Relaxed crystal structures

Ag2HfTe3 (C2/m), relaxed in r2SCAN:
{"group": "C2/m", "cell": {"a": 21.137, "b": 4.231, "c": 7.619, "beta": 93.11}, "sites": [["Ag", "4i", 0.0391, 0, 0.1584], ["Ag", "4i", 0.2921, 0, 0.5474], ["Hf", "4i", 0.3523, 0, 0.9341], ["Te", "4i", 0.0976, 0, 0.8395], ["Te", "4i", 0.2429, 0, 0.1961], ["Te", "4i", 0.4205, 0, 0.6322]]}
